Relaxed structures: Pnma BiCuS2(001) on P-4m2 AlGaAs2(001) [zincblende (100)]

4 cells of BiCuS2(001) on 6 of AlGaAs2(001), with [010] along [010]; the film is strained by +2.7% and −3.0% in the plane and −0.3% along its normal. The learned potential PET-MAD placed the film on the substrate, for up to three pairs of terminations. DFT then relaxed up to 6 Å on each side of the interface, with the rest of the substrate held and the rest of the film rigid, and the same atoms of each slab alone.

The interface (24 Al, 48 As, 32 Bi, 32 Cu, 24 Ga and 64 S atoms), relaxed in r2SCAN+rVV10:
224
Lattice="0 7.9918 0 -11.9877 -3.9959 0 0 0 64" pbc="T T F"
Ga -7.992 0 7.317
Ga 0 0 7.317
Ga -3.996 3.996 7.317
As -7.992 -2.283 7.369
As -3.996 1.713 7.369
As -7.994 2.283 7.366
As -0.003 2.283 7.366
As 0 5.709 7.369
As -3.998 6.279 7.366
Al -9.991 -2.001 8.86
Al -9.991 1.995 8.862
Al -5.995 1.995 8.86
Al -1.999 1.995 8.862
Al -5.995 5.99 8.862
Al -1.999 5.991 8.86
As -9.984 -0.004 10.298
As -5.999 -0.002 10.299
As -1.992 -0.004 10.298
As -9.995 3.994 10.299
As -5.988 3.992 10.298
As -2.003 3.994 10.299
Ga -7.992 0 11.711
Ga -3.996 0 11.711
Ga 0 0 11.711
Ga -7.992 3.996 11.711
Ga -3.996 3.996 11.711
Ga 0 3.996 11.711
As -7.992 -1.998 13.133
As -7.992 1.998 13.133
As -3.996 1.998 13.133
As 0 1.998 13.133
As -3.996 5.994 13.133
As 0 5.994 13.133
Al -9.99 -1.998 14.547
Al -5.994 -1.998 14.547
Al -9.99 1.998 14.547
Al -5.994 1.998 14.547
Al -1.998 1.998 14.547
Al -1.998 5.994 14.547
As -9.99 0 15.962
As -5.994 0 15.962
As -1.998 0 15.962
As -9.99 3.996 15.962
As -5.994 3.996 15.962
As -1.998 3.996 15.962
Ga -7.992 0 17.383
Ga -3.996 0 17.383
Ga 0 0 17.383
Ga -7.992 3.996 17.383
Ga -3.996 3.996 17.383
Ga 0 3.996 17.383
As -7.992 -1.998 18.804
As -7.992 1.998 18.804
As -3.996 1.998 18.804
As 0 1.998 18.804
As -3.996 5.994 18.804
As 0 5.994 18.804
Al -9.99 -1.998 20.219
Al -5.994 -1.998 20.219
Al -9.99 1.998 20.219
Al -5.994 1.998 20.219
Al -1.998 1.998 20.219
Al -1.998 5.994 20.219
As -9.99 0 21.634
As -5.994 0 21.634
As -1.998 0 21.634
As -9.99 3.996 21.634
As -5.994 3.996 21.634
As -1.998 3.996 21.634
Ga 0 3.955 23.003
Ga -0.001 7.919 23.03
Ga -7.976 0.03 23.073
Ga -4.004 0.02 23.076
Ga -7.98 4.019 23.071
Ga -4.011 4.021 23.075
As -11.985 -2.048 24.367
As -0.009 5.907 24.423
As -7.957 -1.964 24.503
As -7.948 2.036 24.515
As -4.01 2.029 24.51
As -4.039 6.024 24.522
Al -10.035 -2.014 25.803
Al -10.006 1.836 25.836
Al -1.93 1.957 25.826
Al -1.991 5.802 25.854
Al -6.008 -1.825 26.027
Al -5.969 2.179 26.012
As -1.743 -0.14 27.17
As -10.259 3.894 27.165
As -9.726 -0.123 27.321
As -2.2 3.843 27.365
As -6.15 0.246 27.55
As -5.748 4.228 27.557
Ga -8.073 4.202 27.906
Ga -11.944 -0.19 28.099
Ga -3.855 0.335 28.076
Cu -0.011 7.849 28.752
Cu -6.738 1.091 29.837
S -8.907 1.707 29.831
S -8.8 -2.441 29.936
S -3.019 5.577 29.943
S -2.937 1.433 29.972
Cu -6.539 5.189 29.965
Cu -0.824 5.679 30.457
S -11.965 -0.41 30.573
S -11.889 3.65 30.939
S -6.012 3.196 31.038
S -6.013 -0.746 31.071
Bi -9.52 -0.259 31.416
Bi -3.544 3.501 31.547
Bi -9.381 3.597 31.623
Bi -3.512 -0.518 31.684
Bi -0.76 1.453 33.304
Bi -6.775 5.525 33.339
Bi -6.752 1.52 33.356
Bi -0.786 5.462 33.406
S -10.289 -2.507 33.891
S -10.265 1.456 33.856
S -4.273 1.464 33.945
S -4.278 5.434 33.909
Cu -9.624 -0.549 34.906
Cu -3.63 -0.549 34.906
Cu -9.624 3.446 34.906
Cu -3.63 3.447 34.906
S -7.359 -0.527 35.022
S -7.359 3.469 35.022
S -1.366 3.469 35.022
S -1.366 7.465 35.022
S -10.356 -0.528 37.071
S -4.362 -0.528 37.071
S -10.356 3.468 37.071
S -4.362 3.468 37.071
Cu -6.627 -0.552 37.185
Cu -6.627 3.443 37.185
Cu -0.633 3.443 37.185
Cu -0.633 7.439 37.185
S -7.269 1.449 38.213
S -1.275 1.449 38.213
S -7.269 5.445 38.213
S -1.275 5.445 38.213
Bi -9.77 -2.513 38.744
Bi -9.77 1.483 38.744
Bi -3.776 1.483 38.744
Bi -3.776 5.479 38.744
Bi -6.505 -0.567 40.522
Bi -6.505 3.429 40.522
Bi -0.511 3.429 40.522
Bi -0.511 7.425 40.522
S -9.007 -0.527 41.05
S -3.013 -0.527 41.05
S -9.007 3.469 41.05
S -3.013 3.469 41.05
Cu -9.655 -2.519 42.077
Cu -9.655 1.477 42.077
Cu -3.661 1.477 42.077
Cu -3.661 5.473 42.077
S -11.918 -2.547 42.197
S -11.918 1.449 42.197
S -5.924 1.449 42.197
S -5.924 5.445 42.197
S -8.921 -2.545 44.24
S -8.921 1.451 44.24
S -2.927 1.451 44.24
S -2.927 5.447 44.24
Cu -6.658 1.471 44.361
Cu -0.664 1.471 44.361
Cu -6.658 5.467 44.361
Cu -0.664 5.467 44.361
S -6.011 -0.53 45.387
S -6.011 3.466 45.387
S -0.017 3.466 45.387
S -0.017 7.462 45.387
Bi -9.503 -0.563 45.914
Bi -3.509 -0.563 45.914
Bi -9.503 3.433 45.914
Bi -3.509 3.432 45.914
Bi -6.777 1.486 47.691
Bi -0.783 1.486 47.691
Bi -6.777 5.482 47.691
Bi -0.783 5.482 47.691
S -10.267 -2.545 48.22
S -10.267 1.45 48.22
S -4.274 1.45 48.22
S -4.274 5.446 48.22
Cu -9.624 -0.549 49.25
Cu -3.63 -0.549 49.25
Cu -9.624 3.446 49.25
Cu -3.63 3.447 49.25
S -7.359 -0.527 49.366
S -7.359 3.469 49.366
S -1.366 3.469 49.366
S -1.366 7.465 49.366
S -10.356 -0.528 51.415
S -4.362 -0.528 51.415
S -10.356 3.468 51.415
S -4.362 3.468 51.415
Cu -6.627 -0.552 51.529
Cu -6.627 3.443 51.529
Cu -0.633 3.443 51.529
Cu -0.633 7.439 51.529
S -7.234 1.452 52.564
S -1.241 1.452 52.564
S -7.234 5.448 52.564
S -1.241 5.448 52.564
Bi -9.738 -2.524 53.041
Bi -9.738 1.472 53.041
Bi -3.744 1.472 53.041
Bi -3.744 5.467 53.041
Bi -6.516 -0.536 55.032
Bi -6.516 3.46 55.032
Bi -0.522 3.46 55.032
Bi -0.522 7.456 55.032
S -9.022 -0.542 55.536
S -3.028 -0.541 55.536
S -9.022 3.454 55.536
S -3.028 3.454 55.536
Cu -9.921 -2.539 56.007
Cu -9.921 1.456 56.007
Cu -3.927 1.456 56.007
Cu -3.927 5.452 56.007
S -6.033 1.461 56.708
S -0.039 1.461 56.708
S -6.033 5.457 56.708
S -0.039 5.457 56.708

The strained slab of Pnma BiCuS2(001) alone (32 Bi, 32 Cu and 64 S atoms), relaxed in r2SCAN+rVV10:
128
Lattice="0 7.9918 0 -11.9877 -3.9959 0 0 0 40.32" pbc="T T F"
S -9.02 -2.537 6.673
S -9.02 1.459 6.673
S -3.026 1.459 6.673
S -3.026 5.455 6.673
Cu -6.901 1.456 7.353
Cu -0.907 1.457 7.353
Cu -6.901 5.452 7.353
Cu -0.907 5.453 7.353
S -6.02 -0.541 7.84
S -6.02 3.455 7.84
S -0.026 3.455 7.84
S -0.026 7.451 7.84
Bi -9.497 -0.538 8.351
Bi -3.503 -0.538 8.351
Bi -9.497 3.458 8.351
Bi -3.503 3.458 8.351
Bi -6.733 1.466 10.33
Bi -0.739 1.466 10.33
Bi -6.733 5.462 10.33
Bi -0.739 5.462 10.33
S -10.223 -2.544 10.784
S -10.223 1.452 10.784
S -4.229 1.452 10.784
S -4.229 5.448 10.784
Cu -9.609 -0.554 11.848
Cu -3.615 -0.554 11.848
Cu -9.609 3.442 11.848
Cu -3.615 3.442 11.848
S -7.344 -0.532 11.964
S -7.344 3.464 11.964
S -1.351 3.464 11.964
S -1.351 7.46 11.964
S -10.341 -0.532 14.013
S -4.347 -0.532 14.013
S -10.341 3.463 14.013
S -4.347 3.463 14.013
Cu -6.612 -0.557 14.127
Cu -6.612 3.439 14.127
Cu -0.618 3.439 14.127
Cu -0.618 7.434 14.127
S -7.254 1.444 15.155
S -1.26 1.444 15.155
S -7.254 5.44 15.155
S -1.26 5.44 15.155
Bi -9.755 -2.518 15.686
Bi -9.755 1.478 15.686
Bi -3.761 1.478 15.686
Bi -3.761 5.474 15.686
Bi -6.49 -0.572 17.464
Bi -6.49 3.424 17.464
Bi -0.496 3.424 17.464
Bi -0.496 7.42 17.464
S -8.992 -0.532 17.992
S -2.998 -0.532 17.992
S -8.992 3.464 17.992
S -2.998 3.464 17.992
Cu -9.64 -2.524 19.019
Cu -9.64 1.472 19.019
Cu -3.647 1.472 19.019
Cu -3.647 5.468 19.019
S -11.903 -2.551 19.139
S -11.903 1.444 19.139
S -5.909 1.444 19.139
S -5.909 5.44 19.139
S -8.906 -2.55 21.182
S -8.906 1.446 21.182
S -2.912 1.446 21.182
S -2.912 5.442 21.182
Cu -6.643 1.466 21.304
Cu -0.649 1.466 21.304
Cu -6.643 5.462 21.304
Cu -0.649 5.462 21.304
S -5.996 -0.535 22.329
S -5.996 3.461 22.329
S -0.002 3.461 22.329
S -0.002 7.457 22.329
Bi -9.488 -0.568 22.856
Bi -3.494 -0.568 22.856
Bi -9.488 3.428 22.856
Bi -3.494 3.428 22.856
Bi -6.762 1.481 24.634
Bi -0.768 1.481 24.634
Bi -6.762 5.477 24.634
Bi -0.768 5.477 24.634
S -10.252 -2.55 25.162
S -10.252 1.446 25.162
S -4.258 1.446 25.162
S -4.258 5.441 25.162
Cu -9.609 -0.554 26.192
Cu -3.615 -0.554 26.192
Cu -9.609 3.442 26.192
Cu -3.615 3.442 26.192
S -7.344 -0.532 26.308
S -7.344 3.464 26.308
S -1.351 3.464 26.308
S -1.351 7.46 26.308
S -10.341 -0.532 28.357
S -4.347 -0.532 28.357
S -10.341 3.463 28.357
S -4.347 3.463 28.357
Cu -6.612 -0.557 28.471
Cu -6.612 3.439 28.471
Cu -0.618 3.439 28.471
Cu -0.618 7.434 28.471
S -7.219 1.448 29.506
S -1.226 1.448 29.506
S -7.219 5.443 29.506
S -1.226 5.443 29.506
Bi -9.722 -2.529 29.983
Bi -9.722 1.467 29.983
Bi -3.729 1.467 29.983
Bi -3.729 5.463 29.983
Bi -6.501 -0.54 31.974
Bi -6.501 3.455 31.974
Bi -0.507 3.455 31.974
Bi -0.507 7.452 31.974
S -9.007 -0.546 32.479
S -3.013 -0.546 32.479
S -9.007 3.45 32.479
S -3.013 3.45 32.479
Cu -9.906 -2.544 32.949
Cu -9.906 1.451 32.949
Cu -3.912 1.452 32.949
Cu -3.912 5.447 32.949
S -6.018 1.456 33.65
S -0.024 1.456 33.65
S -6.018 5.452 33.65
S -0.024 5.452 33.65
